Relaxed point defects in Na2HoMoPO8 (Ibca)

Each is one defect in a periodic cell, named by the atoms that it adds and removes. Nearby atoms may have rearranged, and its site needn't be the most stable one. Unless it was free, the lattice is the bulk crystal's, which may come from another functional.

F in place of one O atom (FHo8Mo8Na16O63P8, charge +1), loosely relaxed in r2SCAN:
104
Lattice="3.4237 -6.0143 8.9684 -3.4237 -6.0143 -8.9684 13.6948 0 0" pbc="T T T"
O 5.209 -6.067 -7.786
O 8.629 -5.911 -7.759
O -1.634 -6.102 -7.721
O 1.809 -5.896 -7.712
Na 0.06 -6.615 -6.182
Na 6.912 -6.557 -6.241
Na 3.514 -5.354 -6.183
Na 10.327 -5.329 -6.244
O 9.925 -7.6 -4.781
O 3.197 -7.543 -4.814
O 6.581 -4.453 -4.826
O -0.224 -4.433 -4.798
O -0.239 -7.568 -4.153
O 6.494 -7.563 -4.18
O 9.967 -4.462 -4.164
O 3.263 -4.45 -4.099
Mo 6.8 -8.972 -3.263
Mo 0.028 -9.019 -3.205
Mo 3.518 -2.994 -3.164
Mo 10.185 -3.024 -3.189
Na 3.459 -6.6 -2.763
Na 10.343 -6.562 -2.796
Na 0.077 -5.415 -2.761
Na 6.919 -4.966 -2.613
O 8.203 -8.702 -2.284
O 5.433 -9.272 -2.244
O 12.279 -9.304 -2.198
O 1.457 -8.748 -2.174
O 11.609 -3.275 -2.161
O 5.011 -3.198 -2.167
O 8.702 -2.798 -2.187
O 2.098 -2.739 -2.13
O 1.795 -6.096 -1.218
O 8.63 -6.107 -1.233
O 5.199 -5.886 -1.236
O 12.061 -5.913 -1.236
O 9.748 -10.244 -0.237
O 3.944 -7.797 -0.167
P 8.552 -11.209 -0.076
O 2.919 -10.251 -0.114
O 10.777 -7.789 -0.15
O 0.515 -4.231 -0.119
O 7.352 -4.244 -0.12
O 6.351 -1.759 -0.104
O 13.186 -1.786 -0.121
P 1.716 -11.207 0.015
O 7.352 -10.242 0.019
Ho 5.129 -9.873 0.043
Ho 11.985 -9.877 -0.037
Ho 1.716 -8.165 0
Ho 8.564 -8.169 -0.003
P 5.137 -6.829 -0.03
P 11.986 -6.838 -0.018
P 1.714 -5.191 0.014
P 8.554 -5.203 0.002
Ho 11.985 -3.864 0.004
Ho 1.717 -2.152 0.038
Ho 8.58 -2.156 0.03
P 5.142 -0.805 0.037
P 11.989 -0.823 -0.009
O 0.513 -10.251 0.14
O 6.342 -7.792 0.059
O 13.184 -7.798 0.108
O 9.755 -4.25 0.149
Ho 5.129 -3.853 0.058
O 10.78 -1.772 0.121
O 2.919 -4.237 0.168
O 3.952 -1.774 0.196
O 1.633 -6.115 1.233
O 8.469 -6.132 1.22
O 5.071 -5.946 1.222
O 11.914 -5.933 1.218
O 8.809 -8.782 2.139
O 4.896 -9.262 2.184
O 11.687 -9.288 2.153
O 2.012 -8.749 2.188
O 5.472 -3.32 2.22
O 12.21 -3.279 2.191
O 1.404 -2.733 2.211
O 8.339 -2.703 2.205
Na 6.761 -6.698 2.748
Na 13.645 -6.678 2.746
Na 10.196 -5.529 2.685
Na 3.366 -5.4 2.769
Mo 3.448 -9.005 3.211
Mo 10.251 -9.029 3.166
Mo 6.902 -2.988 3.231
Mo 13.651 -3.012 3.211
O 10.49 -7.582 4.134
O 3.7 -7.558 4.165
O 13.878 -4.461 4.174
O 7.242 -4.385 4.234
F 10.542 -4.477 4.627
O 7.148 -7.576 4.819
O 13.865 -7.59 4.829
O 3.73 -4.446 4.803
Na 3.389 -6.61 6.21
Na 6.765 -5.452 6.2
Na 13.675 -5.492 6.183
Na 10.134 -7.288 6.397
O 11.901 -6.145 7.693
O 15.352 -5.933 7.725
O 5.069 -6.115 7.763
O 8.469 -5.92 7.768

F in place of one O atom (FHo8Mo8Na16O63P8, charge -1), loosely relaxed in r2SCAN:
104
Lattice="3.4237 -6.0143 8.9684 -3.4237 -6.0143 -8.9684 13.6948 0 0" pbc="T T T"
O -1.64 -6.104 -7.802
O 1.767 -5.899 -7.752
O 8.639 -5.916 -7.714
O 5.198 -6.068 -7.638
Na 0.027 -6.725 -6.281
Na 3.429 -5.152 -6.285
Na 10.334 -5.394 -6.182
Na 6.83 -6.597 -5.966
O 10.092 -7.513 -4.956
O -0.292 -4.501 -4.872
O 6.482 -4.303 -4.816
O 3.21 -7.774 -4.66
O -0.282 -7.608 -4.208
O 3.23 -4.591 -4.09
O 9.91 -4.517 -4.109
O 6.684 -7.206 -3.706
Mo -0.039 -9.037 -3.22
Mo 3.507 -3.101 -3.204
Mo 10.189 -3.041 -3.208
Mo 6.961 -8.818 -3.06
Na 10.206 -6.887 -2.763
Na 0.04 -5.456 -2.825
Na 3.652 -6.737 -2.713
Na 6.9 -5.138 -2.684
O 8.708 -8.767 -2.359
O 5.4 -9.402 -2.288
O 12.221 -9.258 -2.187
O 1.398 -8.763 -2.204
O 4.941 -3.298 -2.151
O 11.652 -3.251 -2.203
O 2.059 -2.748 -2.227
O 8.743 -2.708 -2.193
O 1.79 -6.123 -1.272
O 8.622 -6.061 -1.254
O 12.06 -5.919 -1.254
O 5.229 -5.887 -1.142
O 2.907 -10.25 -0.2
Ho 8.514 -8.173 -0.199
O 3.928 -7.785 -0.153
O 10.767 -7.786 -0.173
O 0.512 -4.236 -0.2
P 1.702 -11.205 -0.06
O 9.753 -10.258 -0.095
Ho 5.145 -9.864 -0.114
P 1.71 -5.196 -0.054
O 7.361 -4.228 -0.085
Ho 1.712 -2.151 -0.08
O 6.342 -1.779 -0.085
O 13.182 -1.763 -0.135
Ho 11.963 -9.869 0.005
Ho 1.697 -8.168 -0.044
P 11.96 -6.827 -0.024
P 8.574 -5.187 0.002
Ho 11.976 -3.854 -0.041
Ho 8.575 -2.156 0.043
P 5.135 -0.826 0.011
P 11.977 -0.804 0.018
P 8.563 -11.219 0.069
O 7.348 -10.264 0.122
O 0.502 -10.247 0.081
O 13.17 -7.781 0.131
P 5.119 -6.823 0.062
O 2.913 -4.245 0.075
O 9.765 -4.21 0.097
Ho 5.137 -3.862 0.054
O 10.784 -1.771 0.147
O 6.312 -7.78 0.239
O 3.933 -1.787 0.153
O 1.621 -6.102 1.181
O 8.53 -6.112 1.205
O 11.88 -5.911 1.203
O 4.997 -5.928 1.298
O 1.966 -8.77 2.126
O 8.768 -8.72 2.076
O 1.481 -2.76 2.086
O 4.836 -9.307 2.151
O 11.658 -9.244 2.162
O 5.432 -3.255 2.208
O 12.28 -3.325 2.16
O 8.332 -2.739 2.23
Na 6.906 -6.815 2.67
Na 13.608 -6.741 2.671
Na 3.312 -5.444 2.793
Na 10.342 -5.22 3.007
Mo 10.187 -8.924 3.129
Mo 13.748 -2.993 3.129
Mo 3.392 -9.053 3.164
Mo 6.889 -3.1 3.227
O 3.627 -7.622 4.147
O 10.436 -7.453 4.054
O 7.137 -4.63 4.052
O 14.035 -4.392 4.14
O 7.201 -7.755 4.709
O 13.877 -7.717 4.677
O 3.637 -4.492 4.822
F 10.918 -4.784 5.388
Na 3.245 -6.589 6.167
Na 6.885 -5.278 6.203
Na 13.207 -4.822 6.246
Na 10.321 -6.805 6.276
O 5.048 -6.103 7.678
O 8.485 -5.964 7.729
O 11.929 -6.157 7.845
O 15.321 -5.891 7.771

F in place of one O atom (FHo8Mo8Na16O63P8, atomic moments summing to 0.8 μB), loosely relaxed in r2SCAN:
104
Lattice="3.4237 -6.0143 8.9684 -3.4237 -6.0143 -8.9684 13.6948 0 0" pbc="T T T"
O -1.627 -6.109 -7.761
O 1.79 -5.887 -7.775
O 5.198 -6.063 -7.7
O 8.633 -5.916 -7.698
Na 3.462 -4.955 -6.365
Na 0.083 -6.714 -6.243
Na 6.84 -6.551 -6.1
Na 10.348 -5.455 -6.141
O 10.013 -7.586 -4.865
O -0.191 -4.465 -4.864
O 6.53 -4.349 -4.775
O 3.163 -7.767 -4.667
O -0.348 -7.611 -4.172
O 3.219 -4.483 -4.143
O 9.945 -4.625 -4.016
O 6.684 -7.311 -3.903
Mo -0.085 -9.044 -3.195
Mo 6.93 -8.884 -3.175
Mo 10.212 -3.095 -3.194
Mo 3.465 -3.029 -3.194
Na 10.249 -6.737 -2.766
Na 3.538 -6.603 -2.785
Na 0.026 -5.433 -2.799
Na 6.931 -5.214 -2.7
O 5.439 -9.33 -2.29
O 8.506 -8.791 -2.264
O 12.167 -9.308 -2.163
O 1.338 -8.756 -2.173
O 4.912 -3.251 -2.167
O 11.669 -3.251 -2.168
O 2.025 -2.756 -2.181
O 8.768 -2.722 -2.184
O 1.79 -6.107 -1.254
O 8.626 -6.102 -1.217
O 5.197 -5.873 -1.231
O 12.051 -5.926 -1.227
O 2.912 -10.256 -0.173
O 3.943 -7.792 -0.192
O 0.511 -4.237 -0.154
O 9.764 -10.246 -0.128
Ho 5.127 -9.868 -0.098
O 10.778 -7.791 -0.116
O 7.357 -4.241 -0.098
O 6.346 -1.768 -0.128
O 13.178 -1.77 -0.104
P 1.712 -11.213 -0.022
P 8.562 -11.204 0.016
Ho 11.996 -9.873 0.046
Ho 1.716 -8.166 -0.03
Ho 8.563 -8.168 -0.049
O 6.345 -7.782 0.042
P 5.137 -6.826 -0.037
P 11.978 -6.833 0.004
P 1.713 -5.195 -0.025
P 8.564 -5.196 0.017
Ho 5.133 -3.852 0.02
Ho 11.982 -3.858 -0.007
Ho 1.71 -2.151 -0.022
Ho 8.57 -2.15 0.034
P 5.141 -0.811 -0.014
P 11.975 -0.811 0.037
O 0.514 -10.253 0.124
O 7.356 -10.241 0.1
O 13.182 -7.79 0.143
O 2.916 -4.24 0.113
O 9.761 -4.232 0.13
O 3.94 -1.769 0.135
O 10.779 -1.774 0.172
O 1.638 -6.112 1.201
O 8.504 -6.119 1.234
O 5.066 -5.952 1.219
O 11.904 -5.917 1.229
O 4.941 -9.279 2.124
O 2.059 -8.761 2.128
O 8.749 -8.784 2.14
O 1.446 -2.762 2.142
O 11.658 -9.261 2.195
O 5.406 -3.27 2.184
O 12.245 -3.332 2.192
O 8.307 -2.716 2.222
Na 6.808 -6.701 2.733
Na 13.636 -6.697 2.717
Na 3.374 -5.406 2.755
Na 10.258 -5.364 2.836
Mo 3.49 -9.029 3.153
Mo 10.199 -8.966 3.175
Mo 6.857 -3.08 3.213
Mo 13.708 -3.029 3.17
O 3.731 -7.594 4.128
O 10.429 -7.485 4.085
O 7.138 -4.592 4.06
O 13.979 -4.44 4.173
O 13.89 -7.823 4.639
O 7.13 -7.613 4.795
O 3.615 -4.476 4.824
F 10.719 -4.683 5.04
Na 6.814 -5.482 6.133
Na 3.287 -6.641 6.186
Na 10.307 -6.85 6.278
Na 13.544 -4.824 6.391
O 5.045 -6.115 7.72
O 8.489 -5.939 7.706
O 11.928 -6.122 7.777
O 15.316 -5.903 7.787

F in place of one O atom (FHo8Mo8Na16O63P8, charge +1), relaxed in HSE06:
104
Lattice="3.4237 -6.0143 8.9684 -3.4237 -6.0143 -8.9684 13.6948 0 0" pbc="T T T"
O 5.213 -6.061 -7.79
O 8.634 -5.915 -7.767
O -1.629 -6.097 -7.73
O 1.81 -5.899 -7.717
Na 0.054 -6.611 -6.175
Na 6.911 -6.55 -6.232
Na 3.508 -5.368 -6.172
Na 10.321 -5.339 -6.234
O 3.194 -7.558 -4.828
O 9.921 -7.62 -4.795
O -0.22 -4.418 -4.813
O 6.577 -4.44 -4.843
O 6.487 -7.58 -4.158
O 9.967 -4.444 -4.152
O -0.231 -7.583 -4.141
O 3.26 -4.43 -4.088
Mo 6.802 -8.978 -3.251
Mo 0.034 -9.018 -3.196
Mo 3.513 -2.991 -3.152
Mo 10.186 -3.023 -3.177
Na 3.456 -6.587 -2.773
Na 10.342 -6.558 -2.807
Na 0.076 -5.427 -2.775
Na 6.914 -4.98 -2.626
O 8.183 -8.686 -2.276
O 5.452 -9.282 -2.239
O 12.303 -9.313 -2.196
O 1.445 -8.735 -2.171
O 11.596 -3.288 -2.159
O 4.981 -3.213 -2.158
O 8.725 -2.786 -2.18
O 2.11 -2.726 -2.128
O 1.801 -6.092 -1.211
O 8.632 -6.101 -1.224
O 5.2 -5.892 -1.226
O 12.068 -5.919 -1.232
O 9.744 -10.237 -0.233
O 3.945 -7.802 -0.169
O 10.781 -7.792 -0.152
P 8.552 -11.201 -0.072
O 2.918 -10.246 -0.114
O 0.522 -4.227 -0.121
O 7.353 -4.24 -0.117
O 6.345 -1.765 -0.098
O 13.184 -1.792 -0.125
P 1.719 -11.201 0.013
O 7.356 -10.235 0.027
Ho 5.129 -9.879 0.043
Ho 11.986 -9.883 -0.041
Ho 1.716 -8.161 -0.001
Ho 8.562 -8.16 -0.003
P 5.135 -6.836 -0.027
P 11.988 -6.845 -0.019
P 1.716 -5.186 0.015
P 8.552 -5.196 0.005
Ho 11.985 -3.871 0.005
Ho 1.716 -2.146 0.039
Ho 8.578 -2.148 0.03
P 5.141 -0.813 0.04
P 11.991 -0.829 -0.011
O 0.52 -10.246 0.137
O 6.335 -7.798 0.068
O 13.182 -7.803 0.107
Ho 5.131 -3.86 0.06
O 10.785 -1.776 0.118
O 2.917 -4.234 0.168
O 9.751 -4.246 0.151
O 3.954 -1.779 0.197
O 1.633 -6.111 1.229
O 8.463 -6.128 1.216
O 5.064 -5.953 1.218
O 11.912 -5.939 1.21
O 11.665 -9.3 2.147
O 8.821 -8.772 2.136
O 4.876 -9.272 2.181
O 2.026 -8.737 2.186
O 5.49 -3.336 2.219
O 12.231 -3.293 2.182
O 1.385 -2.721 2.204
O 8.318 -2.689 2.198
Na 10.198 -5.538 2.688
Na 6.761 -6.702 2.756
Na 13.647 -6.668 2.76
Na 3.369 -5.399 2.779
Mo 3.446 -9.004 3.197
Mo 10.247 -9.033 3.155
Mo 6.904 -2.987 3.218
Mo 13.65 -3.014 3.2
O 10.482 -7.599 4.116
O 3.697 -7.574 4.153
O 7.247 -4.371 4.217
O 13.885 -4.447 4.158
F 10.548 -4.47 4.638
O 7.148 -7.588 4.834
O 13.866 -7.604 4.845
O 3.738 -4.43 4.816
Na 3.397 -6.595 6.197
Na 6.771 -5.454 6.192
Na 13.683 -5.496 6.174
Na 10.136 -7.261 6.384
O 11.896 -6.136 7.703
O 15.351 -5.937 7.729
O 5.068 -6.111 7.766
O 8.465 -5.925 7.779

F in place of one O atom (FHo8Mo8Na16O63P8, atomic moments summing to 0.9 μB), loosely relaxed in HSE06:
104
Lattice="3.4237 -6.0143 8.9684 -3.4237 -6.0143 -8.9684 13.6948 0 0" pbc="T T T"
O -1.618 -6.105 -7.768
O 1.794 -5.894 -7.78
O 5.2 -6.062 -7.706
O 8.638 -5.922 -7.706
Na 3.457 -4.96 -6.356
Na 0.084 -6.702 -6.232
Na 6.841 -6.536 -6.101
Na 10.344 -5.462 -6.133
O 10.014 -7.601 -4.877
O -0.193 -4.455 -4.879
O 6.525 -4.338 -4.784
O 3.152 -7.784 -4.675
O -0.343 -7.621 -4.159
O 3.212 -4.468 -4.132
O 9.948 -4.601 -4.01
O 6.683 -7.344 -3.916
Mo -0.081 -9.042 -3.189
Mo 6.919 -8.89 -3.165
Mo 10.218 -3.091 -3.182
Mo 3.461 -3.028 -3.184
Na 10.251 -6.728 -2.772
Na 3.531 -6.589 -2.797
Na 0.03 -5.433 -2.81
Na 6.929 -5.235 -2.712
O 5.451 -9.334 -2.278
O 8.473 -8.775 -2.255
O 12.19 -9.318 -2.167
O 1.328 -8.747 -2.177
O 4.886 -3.266 -2.165
O 11.662 -3.265 -2.171
O 2.04 -2.741 -2.181
O 8.795 -2.709 -2.182
O 1.792 -6.102 -1.246
O 8.629 -6.096 -1.209
O 5.197 -5.88 -1.222
O 12.062 -5.932 -1.225
O 2.91 -10.251 -0.175
O 3.941 -7.796 -0.19
O 0.514 -4.233 -0.155
O 9.762 -10.244 -0.127
Ho 5.13 -9.874 -0.091
O 10.785 -7.795 -0.12
O 7.361 -4.235 -0.093
O 6.341 -1.775 -0.126
O 13.175 -1.775 -0.103
P 1.713 -11.206 -0.022
P 8.561 -11.198 0.017
Ho 11.996 -9.88 0.043
Ho 1.714 -8.161 -0.031
Ho 8.562 -8.162 -0.049
P 5.134 -6.833 -0.032
P 11.983 -6.84 0.001
P 1.712 -5.188 -0.023
P 8.563 -5.19 0.019
Ho 5.135 -3.859 0.021
Ho 11.981 -3.863 -0.008
Ho 1.71 -2.147 -0.021
Ho 8.569 -2.145 0.034
P 5.141 -0.819 -0.012
P 11.976 -0.818 0.034
O 0.52 -10.248 0.125
O 7.359 -10.237 0.101
O 6.337 -7.788 0.05
O 13.182 -7.796 0.141
O 2.912 -4.236 0.116
O 9.757 -4.228 0.134
O 3.942 -1.775 0.137
O 10.783 -1.777 0.168
O 1.633 -6.107 1.197
O 8.501 -6.114 1.232
O 5.057 -5.957 1.217
O 11.907 -5.922 1.219
O 4.918 -9.29 2.129
O 8.77 -8.774 2.143
O 2.074 -8.747 2.13
O 1.426 -2.752 2.141
O 11.637 -9.278 2.191
O 5.42 -3.287 2.189
O 12.259 -3.34 2.191
O 8.284 -2.699 2.225
Na 6.812 -6.692 2.743
Na 13.639 -6.684 2.736
Na 3.372 -5.411 2.766
Na 10.254 -5.388 2.825
Mo 3.487 -9.031 3.145
Mo 10.2 -8.969 3.171
Mo 6.855 -3.078 3.207
Mo 13.706 -3.028 3.161
O 7.145 -4.577 4.049
O 3.73 -7.61 4.119
O 10.432 -7.502 4.076
O 13.98 -4.428 4.154
O 13.901 -7.827 4.662
O 7.128 -7.63 4.805
O 3.616 -4.465 4.84
F 10.726 -4.656 5.016
Na 6.817 -5.487 6.128
Na 3.294 -6.637 6.179
Na 10.312 -6.82 6.264
Na 13.548 -4.84 6.373
O 5.041 -6.111 7.728
O 8.483 -5.944 7.716
O 11.926 -6.117 7.784
O 15.316 -5.909 7.789

F in place of one O atom (FHo8Mo8Na16O63P8, charge -1), loosely relaxed in HSE06:
104
Lattice="3.4237 -6.0143 8.9684 -3.4237 -6.0143 -8.9684 13.6948 0 0" pbc="T T T"
O -1.633 -6.101 -7.81
O 1.774 -5.904 -7.759
O 8.638 -5.919 -7.717
O 5.196 -6.06 -7.642
Na 0.025 -6.72 -6.273
Na 3.425 -5.141 -6.281
Na 10.33 -5.404 -6.171
Na 6.821 -6.581 -5.962
O 10.082 -7.533 -4.967
O -0.288 -4.488 -4.887
O 6.482 -4.289 -4.828
O 3.205 -7.798 -4.672
O -0.277 -7.63 -4.196
O 3.232 -4.567 -4.081
O 9.912 -4.509 -4.085
O 6.665 -7.236 -3.712
Mo -0.031 -9.042 -3.209
Mo 3.505 -3.093 -3.192
Mo 10.188 -3.043 -3.194
Mo 6.942 -8.822 -3.037
Na 10.189 -6.867 -2.777
Na 0.037 -5.466 -2.833
Na 3.657 -6.721 -2.738
Na 6.903 -5.161 -2.699
O 5.399 -9.403 -2.277
O 8.669 -8.753 -2.33
O 12.25 -9.275 -2.181
O 1.388 -8.754 -2.201
O 11.633 -3.263 -2.191
O 2.076 -2.733 -2.219
O 8.765 -2.699 -2.182
O 4.921 -3.306 -2.148
O 1.797 -6.118 -1.265
O 8.624 -6.055 -1.237
O 12.061 -5.926 -1.245
O 5.234 -5.888 -1.141
O 2.908 -10.247 -0.203
Ho 8.52 -8.166 -0.191
O 3.935 -7.787 -0.159
O 10.773 -7.792 -0.169
O 0.515 -4.233 -0.203
P 1.707 -11.2 -0.062
O 9.752 -10.256 -0.094
Ho 5.148 -9.868 -0.115
P 1.711 -5.19 -0.053
O 7.365 -4.221 -0.079
Ho 1.71 -2.145 -0.077
O 6.337 -1.784 -0.086
O 13.176 -1.767 -0.13
Ho 11.967 -9.877 0.007
Ho 1.703 -8.162 -0.045
P 11.964 -6.836 -0.022
P 8.572 -5.178 0.01
Ho 11.975 -3.861 -0.034
Ho 8.572 -2.15 0.047
P 5.135 -0.832 0.01
P 11.975 -0.808 0.021
P 8.561 -11.211 0.07
O 7.352 -10.256 0.117
O 0.511 -10.244 0.079
O 13.171 -7.787 0.131
P 5.125 -6.83 0.052
O 2.911 -4.241 0.076
O 9.761 -4.204 0.107
Ho 5.139 -3.867 0.052
O 6.316 -7.784 0.221
O 3.936 -1.79 0.153
O 10.787 -1.774 0.153
O 1.62 -6.097 1.176
O 8.527 -6.103 1.209
O 11.881 -5.917 1.196
O 5.005 -5.937 1.285
O 4.827 -9.315 2.148
O 1.986 -8.76 2.12
O 8.782 -8.716 2.077
O 1.457 -2.754 2.081
O 11.639 -9.256 2.157
O 5.447 -3.269 2.203
O 12.29 -3.339 2.162
O 8.314 -2.725 2.226
Na 6.906 -6.803 2.681
Na 13.611 -6.741 2.684
Na 3.324 -5.454 2.798
Na 10.335 -5.238 2.999
Mo 3.397 -9.056 3.147
Mo 10.186 -8.926 3.119
Mo 13.741 -2.995 3.118
Mo 6.89 -3.102 3.215
O 10.431 -7.466 4.039
O 7.144 -4.617 4.034
O 3.631 -7.641 4.132
O 14.042 -4.373 4.128
O 7.202 -7.761 4.728
O 13.869 -7.728 4.701
O 3.641 -4.481 4.835
F 10.912 -4.764 5.358
Na 3.252 -6.588 6.159
Na 6.9 -5.278 6.19
Na 13.203 -4.821 6.236
Na 10.323 -6.78 6.263
O 5.047 -6.1 7.684
O 8.481 -5.968 7.735
O 15.313 -5.897 7.779
O 11.927 -6.153 7.855

One O vacancy (Ho8Mo8Na16O63P8, charge +2), loosely relaxed in r2SCAN:
103
Lattice="3.4237 -6.0143 8.9684 -3.4237 -6.0143 -8.9684 13.6948 0 0" pbc="T T T"
O -1.701 -6.069 -7.758
O 5.205 -6.143 -7.704
O 1.835 -5.899 -7.721
O 8.632 -5.939 -7.7
Na 0.103 -6.33 -6.296
Na 6.871 -6.62 -6.099
Na 10.342 -5.649 -6.13
Na 3.527 -5.434 -6.139
O 9.496 -7.71 -5.171
O 6.565 -4.539 -4.889
O 3.346 -7.514 -4.842
O -0.366 -4.395 -4.81
O 0.189 -7.701 -4.553
O 9.981 -4.6 -4.124
O 3.134 -4.423 -4.133
O 6.575 -7.48 -4.024
Mo 0.13 -8.834 -3.279
Mo 10.304 -3.112 -3.246
Mo 6.863 -8.954 -3.128
Na 9.594 -6.805 -3.101
Mo 3.405 -3.018 -3.128
Na 3.59 -6.657 -2.743
Na 6.759 -5.116 -2.664
Na 0.355 -4.694 -2.666
O 1.592 -8.692 -2.323
O 11.832 -3.238 -2.302
O 5.447 -9.271 -2.099
O 8.338 -8.712 -2.146
O 12.352 -8.308 -2.138
O 4.837 -3.339 -2.114
O 1.921 -2.799 -2.136
O 8.96 -2.792 -2.138
O 12.134 -5.876 -1.331
O 1.853 -6.102 -1.217
O 8.603 -6.119 -1.219
O 5.248 -5.914 -1.124
P 12.123 -7.305 -0.899
O 10.814 -7.825 -0.336
O 0.512 -4.26 -0.176
Ho 12.002 -3.84 -0.168
P 1.7 -11.209 -0.052
O 2.911 -10.257 -0.149
O 3.968 -7.797 -0.069
O 7.407 -4.207 -0.119
O 6.353 -1.787 -0.09
O 13.192 -1.776 -0.113
O 9.794 -10.263 -0.004
O 0.493 -10.234 -0.036
Ho 5.161 -9.88 0.046
Ho 1.796 -8.166 -0.045
Ho 8.575 -8.16 0.037
P 1.719 -5.208 0.024
P 8.581 -5.204 0
Ho 8.568 -2.157 0.012
P 5.162 -0.819 0.034
P 11.989 -0.819 0.016
P 8.577 -11.215 0.057
O 13.207 -7.739 0.086
P 5.163 -6.831 0.096
O 9.837 -4.304 0.13
Ho 5.148 -3.867 0.099
Ho 1.737 -2.164 0.054
O 10.807 -1.797 0.127
O 7.39 -10.239 0.172
Ho 11.974 -9.942 0.209
O 6.362 -7.794 0.248
O 2.903 -4.235 0.224
O 3.946 -1.761 0.196
O 1.596 -6.14 1.231
O 8.506 -6.098 1.239
O 5.058 -5.925 1.325
O 1.877 -8.749 2.124
O 12.242 -3.961 2.056
O 4.766 -9.286 2.212
O 11.778 -9.169 2.24
O 5.52 -3.276 2.246
O 1.266 -2.821 2.192
O 8.451 -2.82 2.199
O 8.866 -8.65 2.251
Na 13.6 -7.366 2.499
Na 9.939 -4.661 2.658
Na 6.871 -6.832 2.752
Na 3.289 -5.39 2.844
Mo 13.507 -3.214 3.129
Mo 3.313 -8.974 3.181
Mo 6.977 -2.986 3.226
Mo 10.277 -9.029 3.267
O 3.561 -7.528 4.14
O 7.2 -4.374 4.263
O 10.518 -7.758 4.413
O 13.956 -4.301 4.4
O 13.886 -7.717 4.695
O 10.539 -4.344 4.814
O 7.089 -7.57 4.912
O 3.405 -4.428 5.066
Na 13.574 -5.688 6.138
Na 10.18 -6.446 6.205
Na 6.846 -5.434 6.231
Na 3.383 -6.753 6.27
O 5.097 -6.152 7.724
O 11.94 -6.092 7.778
O 8.504 -5.926 7.773
O 15.338 -5.876 7.786

One O vacancy (Ho8Mo8Na16O63P8), loosely relaxed in r2SCAN:
103
Lattice="3.4237 -6.0143 8.9684 -3.4237 -6.0143 -8.9684 13.6948 0 0" pbc="T T T"
O -1.64 -6.111 -7.732
O 5.211 -6.127 -7.713
O 1.797 -5.896 -7.711
O 8.655 -5.941 -7.724
Na 6.953 -7.174 -6.372
Na 0.057 -6.63 -6.193
Na 3.513 -5.376 -6.178
Na 10.296 -5.452 -6.146
O 3.233 -7.523 -4.869
O -0.174 -4.481 -4.866
O 9.977 -7.587 -4.846
O 6.488 -3.957 -4.54
O -0.354 -7.606 -4.157
O 6.664 -7.343 -4.11
O 9.947 -4.608 -4.051
O 3.243 -4.484 -4.085
Mo -0.103 -9.041 -3.178
Mo 10.203 -3.082 -3.227
Mo 3.488 -3.006 -3.172
Mo 6.965 -8.757 -3.126
Na 10.301 -6.755 -2.751
Na 3.517 -6.617 -2.787
Na 0.053 -5.432 -2.799
Na 6.93 -5.294 -2.766
O 8.556 -8.821 -2.271
O 5.57 -9.421 -2.245
O 1.341 -8.763 -2.177
O 11.656 -3.254 -2.2
O 2.045 -2.717 -2.172
O 8.747 -2.698 -2.234
O 12.154 -9.287 -2.137
O 4.914 -3.184 -2.107
O 8.623 -6.115 -1.255
O 12.067 -5.943 -1.251
O 1.793 -6.113 -1.245
O 5.217 -5.89 -1.235
O 3.953 -7.82 -0.239
O 0.509 -4.24 -0.162
O 13.175 -1.778 -0.165
O 2.916 -10.255 -0.129
O 9.769 -10.269 -0.099
Ho 5.156 -9.893 -0.056
Ho 8.569 -8.18 -0.059
O 10.779 -7.778 -0.1
O 7.36 -4.235 -0.145
Ho 11.984 -3.857 -0.052
O 6.342 -1.778 -0.076
P 1.711 -11.208 0.009
P 8.56 -11.226 0.03
Ho 1.718 -8.168 -0.015
P 5.132 -6.843 -0.041
P 11.984 -6.823 0.001
P 1.711 -5.197 -0.018
P 8.557 -5.201 -0.029
Ho 1.711 -2.152 -0.003
Ho 8.564 -2.161 -0.021
P 11.983 -0.808 -0.006
O 7.371 -10.25 0.146
O 0.512 -10.246 0.147
Ho 11.983 -9.866 0.094
O 6.345 -7.786 0.112
O 2.91 -4.237 0.121
O 9.762 -4.239 0.071
Ho 5.138 -3.876 0.056
O 10.778 -1.765 0.14
P 5.129 -0.831 0.059
O 13.18 -7.787 0.16
O 3.939 -1.796 0.248
O 1.633 -6.11 1.21
O 8.492 -6.105 1.2
O 5.018 -5.971 1.214
O 11.908 -5.878 1.204
O 2.069 -8.744 2.147
O 1.346 -2.776 2.148
O 4.94 -9.225 2.15
O 8.751 -8.675 2.162
O 5.509 -3.337 2.218
O 12.137 -3.25 2.163
O 8.413 -2.781 2.188
O 11.634 -9.254 2.252
Na 6.797 -7.094 2.576
Na 13.582 -6.619 2.744
Na 10.162 -5.15 2.721
Na 3.387 -5.453 2.788
Mo 3.49 -9.018 3.181
Mo 10.202 -8.773 3.213
Mo 6.949 -2.996 3.218
Mo 13.609 -3.025 3.171
O 10.483 -7.212 3.986
O 13.848 -4.467 4.141
O 3.718 -7.592 4.173
O 7.205 -4.356 4.267
O 13.905 -7.805 4.62
O 7.15 -7.604 4.788
O 3.559 -4.482 4.843
Na 3.315 -6.635 6.215
Na 6.835 -5.501 6.167
Na 10.2 -7.157 6.338
Na 13.564 -4.838 6.398
O 5.053 -6.109 7.75
O 11.901 -6.117 7.767
O 8.448 -5.974 7.775
O 15.319 -5.888 7.758
